Relaxed crystal structures

Dy2Pt3Si5 (Ibam), relaxed in r2SCAN:
{"group": "Ibam", "cell": {"a": 9.954, "b": 11.312, "c": 6.001}, "sites": [["Dy", "8j", 0.2299, 0.3708, 0], ["Pt", "4a", 0, 0, 0.25], ["Pt", "8j", 0.1141, 0.6369, 0], ["Si", "4b", 0.5, 0, 0.25], ["Si", "8g", 0, 0.2289, 0.25], ["Si", "8j", 0.1503, 0.1132, 0]]}
